Computed properties of BaSrCdAs2 (Cmc21)

BaSrCdAs2 was built from BaSrMgAs2 (Cmc21; itself a constructed crystal) by replacing Mg by Cd.

How was it computed?
r2SCAN: meta-GGA DFT (our DFT code), gave the structure
HSE06: hybrid DFT (VASP), at the r2SCAN geometry

Computing times, on virtual CPUs of a shared AMD EPYC server
Method | k-points | One run
r2SCAN (our DFT code) | 6×3×6 | 2.2 min on 1 CPU
TASK (GPAW) | 6×3×6 | not given
TASK (VASP) | 6×3×6 | not given
DD-PBE0 (our DFT code) | 3×2×3 | 46 s on 2 CPUs
HSE06 (VASP) | 3×2×3 | not given
One run is the wall time to compute the 10-atom cell from scratch, at fixed geometry with those k-points, plus any analysis of its bands, orbitals and charges, which differs between methods. One run of DD-PBE0 (our DFT code) leaves out the run for its permittivity.

For the thermal conductivity, force constants were fitted to randomly displaced supercells, with k-meshes of their own, for the phonons' Boltzmann equation with three-phonon, four-phonon and isotope scattering. The crystal is perfect, ordered and at its 0 K volume, and conduction and scattering by electrons are left out. With r2SCAN or PBEsol, half of about 90 measured crystals came within a fifth and nine in ten within a factor of 2, not counting the softest and most anharmonic, for which no value is given. Heat that tunnels between modes is added, by Wigner's formula. A random alloy can conduct several times less than an ordered one, and tens of times less if its masses differ widely. A learned potential lacks long-range dipole forces, and is typically 10 to 25% from DFT.

Where are the atoms?
Orthorhombic, Cmc21 (No. 36), with a = 4.547 Å, b = 17.653 Å, c = 7.635 Å
Cd 4a (0, 0.5932, 0.329)
As 4a (0, 0.1680, 0.422), 4a (0, 0.4411, 0.464)
Sr 4a (0, 0.0309, 0.670)
Ba 4a (0, 0.2025, 0.999)

What does the calculation predict?
Method | Band gap (eV) | Formation energy (eV/atom) | Volume per atom (Å³) | Mean lattice thermal conductivity at 300 K (W/(m K))
r2SCAN | 0.97 | −1.186 | 30.64 | 1.86
HSE06 | 1.24 | n/a | n/a | n/a

In r2SCAN the gap is direct; the valence edge is mainly As p. Local-orbital PBEsol in the program CP2K disagrees on the band gap, giving 0.44 eV. Rev-vdW-DF2 in the program VASP disagrees on the band gap, giving 0.49 eV.

What is known of its stability?
At 0 K, r2SCAN finds no imaginary vibration at the zone centre.